Relaxed structures from a DFT study of cyclo[CH2CH2CH2CHCH] adsorbed on W(110)

They can include metastable forms and reference structures, such as a clean host or a free molecule. Learned potentials proposed many of the starting structures, and made any amorphous part.

A slab (C5H8W64), relaxed in rev-vdW-DF2 with the first 32 atoms held:
77
Lattice="10.9878 0 0 -3.6626 10.3594 0 0 0 25" pbc="T T F"
W 0 0 6
W 2.747 0 6
W 5.494 0 6
W 8.241 0 6
W -0.916 2.59 6
W 1.831 2.59 6
W 4.578 2.59 6
W 7.325 2.59 6
W -1.831 5.18 6
W 0.916 5.18 6
W 3.663 5.18 6
W 6.41 5.18 6
W -2.747 7.769 6
W 0 7.769 6
W 2.747 7.769 6
W 5.494 7.769 6
W 0.916 1.295 8.243
W 3.663 1.295 8.243
W 6.41 1.295 8.243
W 9.156 1.295 8.243
W 0 3.885 8.243
W 2.747 3.885 8.243
W 5.494 3.885 8.243
W 8.241 3.885 8.243
W -0.916 6.475 8.243
W 1.831 6.475 8.243
W 4.578 6.475 8.243
W 7.325 6.475 8.243
W -1.831 9.064 8.243
W 0.916 9.064 8.243
W 3.663 9.064 8.243
W 6.41 9.064 8.243
W 5.493 0.004 10.488
W 1.825 2.586 10.494
W 4.563 2.601 10.499
W 7.321 2.589 10.488
W 10.059 2.584 10.477
W -1.826 5.173 10.487
W 0.928 5.171 10.496
W 3.664 5.187 10.494
W 6.414 5.176 10.48
W -2.743 7.767 10.489
W 0.008 7.767 10.487
W 2.748 7.784 10.477
W 5.499 7.767 10.496
W -3.658 10.355 10.496
W -0.91 10.356 10.48
W 4.58 10.358 10.493
W 0.926 1.251 12.635
W 4.623 6.479 12.635
W 3.663 1.282 12.651
W 6.41 1.295 12.657
W 9.151 1.294 12.654
W -0.007 3.888 12.68
W 5.506 3.889 12.651
W 8.245 3.887 12.658
W -0.916 6.475 12.651
W 1.825 6.48 12.679
W 7.338 6.473 12.66
W -1.826 9.053 12.66
W 0.915 9.06 12.657
W 3.662 9.07 12.653
W 6.409 9.065 12.665
W 2.729 3.897 12.771
C 1.382 3.946 14.62
C 2.232 5.159 14.617
H 0.26 4.217 14.666
H 1.594 6.121 14.661
H 1.774 1.992 15.594
H 3.945 3.059 15.566
H 4.204 5.464 15.587
C 1.787 3.072 15.812
C 3.194 5.082 15.807
C 3.194 3.586 16.18
H 1.079 3.253 16.642
H 2.783 5.688 16.635
H 3.443 3.414 17.237

A slab (C5H8W64), relaxed in rev-vdW-DF2 with the first 32 atoms held:
77
Lattice="10.9878 0 0 -3.6626 10.3594 0 0 0 25" pbc="T T F"
W 0 0 6
W 2.747 0 6
W 5.494 0 6
W 8.241 0 6
W -0.916 2.59 6
W 1.831 2.59 6
W 4.578 2.59 6
W 7.325 2.59 6
W -1.831 5.18 6
W 0.916 5.18 6
W 3.663 5.18 6
W 6.41 5.18 6
W -2.747 7.769 6
W 0 7.769 6
W 2.747 7.769 6
W 5.494 7.769 6
W 0.916 1.295 8.243
W 3.663 1.295 8.243
W 6.41 1.295 8.243
W 9.156 1.295 8.243
W 0 3.885 8.243
W 2.747 3.885 8.243
W 5.494 3.885 8.243
W 8.241 3.885 8.243
W -0.916 6.475 8.243
W 1.831 6.475 8.243
W 4.578 6.475 8.243
W 7.325 6.475 8.243
W -1.831 9.064 8.243
W 0.916 9.064 8.243
W 3.663 9.064 8.243
W 6.41 9.064 8.243
W 0.017 0.013 10.466
W 8.249 -0.001 10.501
W -0.919 2.597 10.491
W 1.831 2.591 10.495
W 4.579 2.587 10.487
W 7.323 2.594 10.482
W 0.911 5.183 10.491
W 3.644 5.164 10.466
W 6.407 5.19 10.493
W 9.15 5.187 10.49
W 0 7.771 10.489
W 2.751 7.77 10.502
W 5.491 7.774 10.488
W 8.235 7.775 10.497
W -0.912 10.356 10.49
W 1.84 10.351 10.497
W 0.905 1.283 12.645
W 9.156 1.331 12.641
W 2.736 3.882 12.648
W 5.499 3.866 12.645
W 4.56 6.439 12.649
W 3.659 1.294 12.657
W 6.421 1.305 12.665
W -0.004 3.893 12.66
W 8.22 3.912 12.656
W -0.924 6.483 12.653
W 1.833 6.481 12.659
W 7.315 6.498 12.705
W -1.835 9.066 12.656
W 0.917 9.064 12.668
W 3.634 9.126 12.734
W 6.376 9.066 12.708
C 5.838 7.373 14.401
H 4.932 6.628 14.568
C 5.281 8.786 14.564
H 4.127 8.747 14.677
H 7.724 6.57 15.315
H -3.038 8.966 15.527
C 6.804 7.125 15.588
H 9.699 0.082 15.827
C 5.843 9.359 15.88
C 7.119 8.535 16.115
H 6.286 6.512 16.347
H 5.122 9.188 16.7
H 7.427 8.52 17.171

A slab (C5H8W64), relaxed in rev-vdW-DF2 with the first 32 atoms held:
77
Lattice="10.9878 0 0 -3.6626 10.3594 0 0 0 25" pbc="T T F"
W 0 0 6
W 2.747 0 6
W 5.494 0 6
W 8.241 0 6
W -0.916 2.59 6
W 1.831 2.59 6
W 4.578 2.59 6
W 7.325 2.59 6
W -1.831 5.18 6
W 0.916 5.18 6
W 3.663 5.18 6
W 6.41 5.18 6
W -2.747 7.769 6
W 0 7.769 6
W 2.747 7.769 6
W 5.494 7.769 6
W 0.916 1.295 8.243
W 3.663 1.295 8.243
W 6.41 1.295 8.243
W 9.156 1.295 8.243
W 0 3.885 8.243
W 2.747 3.885 8.243
W 5.494 3.885 8.243
W 8.241 3.885 8.243
W -0.916 6.475 8.243
W 1.831 6.475 8.243
W 4.578 6.475 8.243
W 7.325 6.475 8.243
W -1.831 9.064 8.243
W 0.916 9.064 8.243
W 3.663 9.064 8.243
W 6.41 9.064 8.243
W 2.745 0 10.497
W 8.24 0.003 10.489
W 10.981 0.009 10.49
W 1.823 2.59 10.486
W 4.571 2.563 10.463
W 7.324 2.592 10.498
W 10.058 2.598 10.495
W 0.914 5.182 10.479
W 3.669 5.177 10.487
W 6.405 5.185 10.501
W 9.141 5.188 10.504
W -2.738 7.788 10.472
W 0.011 7.771 10.48
W 2.769 7.759 10.494
W 5.507 7.76 10.509
W 1.837 10.353 10.489
W 3.663 1.278 12.649
W 5.423 3.82 12.63
W 2.691 3.863 12.631
W -0.862 6.501 12.642
W -1.822 9.086 12.639
W 3.675 9.068 12.65
W 6.41 9.111 12.634
W 0.909 1.302 12.667
W 6.413 1.289 12.655
W 9.143 1.326 12.669
W -0.021 3.907 12.667
W 8.268 3.919 12.715
W 1.85 6.449 12.652
W 7.419 6.532 12.743
W 0.928 9.057 12.659
W 4.586 6.442 12.764
C 5.588 5.064 14.476
C 7.106 5.165 14.512
H 7.58 7.389 14.584
H 4.453 7.026 14.74
H 5.206 4.049 14.802
H 7.624 4.28 14.959
C 4.975 6.168 15.327
C 7.41 6.461 15.268
H 8.352 6.416 15.83
H 4.16 5.8 15.966
C 6.156 6.783 16.098
H 6.032 7.863 16.273
H 6.237 6.286 17.078

A slab (C5H8W64), relaxed in rev-vdW-DF2 with the first 32 atoms held:
77
Lattice="10.9878 0 0 -3.6626 10.3594 0 0 0 25" pbc="T T F"
W 0 0 6
W 2.747 0 6
W 5.494 0 6
W 8.241 0 6
W -0.916 2.59 6
W 1.831 2.59 6
W 4.578 2.59 6
W 7.325 2.59 6
W -1.831 5.18 6
W 0.916 5.18 6
W 3.663 5.18 6
W 6.41 5.18 6
W -2.747 7.769 6
W 0 7.769 6
W 2.747 7.769 6
W 5.494 7.769 6
W 0.916 1.295 8.243
W 3.663 1.295 8.243
W 6.41 1.295 8.243
W 9.156 1.295 8.243
W 0 3.885 8.243
W 2.747 3.885 8.243
W 5.494 3.885 8.243
W 8.241 3.885 8.243
W -0.916 6.475 8.243
W 1.831 6.475 8.243
W 4.578 6.475 8.243
W 7.325 6.475 8.243
W -1.831 9.064 8.243
W 0.916 9.064 8.243
W 3.663 9.064 8.243
W 6.41 9.064 8.243
W 2.742 0.004 10.495
W 5.492 0.001 10.493
W 10.982 0.004 10.48
W 1.827 2.593 10.489
W 4.573 2.593 10.495
W 7.325 2.575 10.476
W 10.063 2.593 10.487
W 0.91 5.187 10.487
W 3.657 5.184 10.48
W 6.408 5.174 10.497
W 9.145 5.188 10.497
W -2.742 7.772 10.497
W 0.013 7.775 10.476
W 2.751 7.771 10.488
W 5.508 7.76 10.499
W 4.579 10.355 10.488
W -0.002 3.886 12.649
W 5.445 3.876 12.632
W -1.839 9.113 12.632
W 0.91 1.307 12.66
W 3.662 1.295 12.665
W 6.411 1.288 12.654
W 9.155 1.302 12.657
W 2.733 3.886 12.66
W 8.242 3.878 12.682
W -0.909 6.476 12.682
W 1.824 6.473 12.657
W 4.566 6.469 12.65
W 0.922 9.065 12.654
W 3.662 9.065 12.658
W 6.41 9.078 12.65
W 7.344 6.461 12.774
C 7.837 5.199 14.609
C 8.698 6.417 14.608
H 8.487 4.251 14.685
H -1.179 6.121 14.685
H 5.894 5.697 15.494
H 7.582 8.084 15.492
C 6.875 5.298 15.804
C 8.285 7.292 15.803
H 6.693 4.312 16.258
H -1.834 7.794 16.256
C 7.585 6.292 16.747
H 8.345 5.755 17.338
H 6.894 6.781 17.448
